Relaxed surfaces of ZnLi2Mo2O8 (P1)

Miller indices refer to the conventional cell with roughly a = 9.0 Å, b = 9.0 Å, c = 9.0 Å, alpha = 108.0°, beta = 108.0°, gamma = 108.0°. A slab's termination, or an adsorbate's site, needn't be the most stable one. Unless it was free, the lattice is the bulk crystal's, which may come from another functional.

A (101) slab (12 Li, 12 Mo, 48 O and 6 Zn atoms), relaxed in r2SCAN+U with the first 23 atoms held:
78
Lattice="8.9119 0 0 0.1916 14.6569 0 0 0 23.8638" pbc="T T F"
O 7.192 6.764 6.138
O 3.221 2.442 6.542
Li 3.478 4.325 6.622
O 4.075 12.173 6.806
O 5.075 5.072 6.873
Li 8.76 0.709 7.025
Li 0.269 4.465 7.086
O 0.465 2.586 7.177
Mo 6.443 5.991 7.457
O 1.619 9.826 7.558
O 1.661 0.217 7.715
Mo 2.043 1.944 7.72
O 1.963 5.195 7.755
O 7.391 0.271 8.196
O 7.742 4.889 8.172
Li 3.029 8.795 8.169
Li 7.365 12.986 8.227
O 7.741 9.579 8.304
Mo 4.316 11.658 8.406
O 9.012 12.18 8.408
O 4.549 9.847 8.49
Mo 0.37 10.415 8.632
O 5.862 7.152 8.675
Li 1.508 13.383 8.908
Zn 6.163 8.967 9.13
O 5.804 12.408 9.066
O 5.543 2.241 9.233
O 2.536 2.529 9.329
Mo 2.22 5.738 9.427
O 2.944 12.171 9.419
O 2.384 7.49 9.504
Mo 6.918 1.212 9.634
Zn 8.097 4.268 9.948
O 3.712 5.036 10.028
O 8.23 2.296 10.146
Zn 4.171 3.161 10.234
O 0.852 10.101 10.281
O 0.833 5.226 10.455
O 0.605 13.853 10.601
Li 6.121 12.856 10.928
O 6.434 0.185 10.987
O 5.957 9.287 11.016
O 6.556 4.472 11.114
Li 1.797 8.71 11.136
Li 3.016 11.72 11.26
O 3.242 9.915 12.005
O 7.656 12.084 11.975
O 4.254 2.675 12.1
O 4.665 12.519 12.129
Mo 0.226 13.082 12.098
Mo 4.824 9.112 12.358
Li 0.951 5.742 12.513
O 1.057 7.665 12.588
O 1.599 12.064 12.607
Li 5.483 1.285 12.671
O 4.513 7.447 12.688
O 1.403 2.325 12.836
Mo 6.793 4.203 12.87
Zn 8.666 1.553 13.061
O 2.592 4.917 13.131
O 7.004 2.393 13.164
Mo 2.913 3.179 13.274
O 8.285 4.967 13.266
O 8.871 14.348 13.315
Li 4.031 6.001 13.711
Zn 7.13 11.04 13.668
O 4.504 0.164 13.81
O 5.493 4.851 13.813
O 5.519 9.926 13.763
Mo 4.797 13.091 13.813
Zn 2.566 10.895 13.876
O 8.48 9.81 13.968
Mo 0.735 8.461 14.157
O 6.383 12.611 14.467
O 2.262 9.253 14.715
O 3.475 12.325 14.733
O 3.349 2.829 14.864
O 0.239 7.294 15.278
